Relaxed crystal structures

TaSe5 (Cmcm), relaxed in r2SCAN+D4:
{"group": "Cmcm", "cell": {"a": 3.531, "b": 13.605, "c": 12.558}, "sites": [["Ta", "4c", 0, 0.1998, 0.25], ["Se", "4c", 0, 0.841, 0.25], ["Se", "8f", 0, 0.2909, 0.0632], ["Se", "8f", 0, 0.4207, 0.6572]]}

TaTe5 (Cmcm), relaxed in r2SCAN+D4:
{"group": "Cmcm", "cell": {"a": 3.819, "b": 14.496, "c": 13.96}, "sites": [["Ta", "4c", 0, 0.2002, 0.25], ["Te", "4c", 0, 0.8461, 0.25], ["Te", "8f", 0, 0.2968, 0.0675], ["Te", "8f", 0, 0.4156, 0.6519]]}

HfTe5 (Cmcm), relaxed in r2SCAN+D4:
{"group": "Cmcm", "cell": {"a": 4.007, "b": 14.884, "c": 13.734}, "sites": [["Hf", "4c", 0, 0.1837, 0.25], ["Te", "4c", 0, 0.8315, 0.25], ["Te", "8f", 0, 0.2881, 0.0658], ["Te", "8f", 0, 0.4287, 0.6499]]}

NbSe5 (Cmcm), relaxed in r2SCAN+D4:
{"group": "Cmcm", "cell": {"a": 3.526, "b": 13.732, "c": 12.492}, "sites": [["Nb", "4c", 0, 0.1962, 0.25], ["Se", "4c", 0, 0.8376, 0.25], ["Se", "8f", 0, 0.2892, 0.0632], ["Se", "8f", 0, 0.4248, 0.6574]]}

TiSe5 (Cmcm), relaxed in r2SCAN+D4:
{"group": "Cmcm", "cell": {"a": 3.569, "b": 13.558, "c": 12.197}, "sites": [["Ti", "4c", 0, 0.1818, 0.25], ["Se", "4c", 0, 0.8236, 0.25], ["Se", "8f", 0, 0.2833, 0.0635], ["Se", "8f", 0, 0.4307, 0.6545]]}

ZrSe5 (Cmcm), relaxed in r2SCAN+D4:
{"group": "Cmcm", "cell": {"a": 3.709, "b": 13.937, "c": 12.376}, "sites": [["Zr", "4c", 0, 0.1761, 0.25], ["Se", "4c", 0, 0.8206, 0.25], ["Se", "8f", 0, 0.2817, 0.0603], ["Se", "8f", 0, 0.44, 0.6544]]}
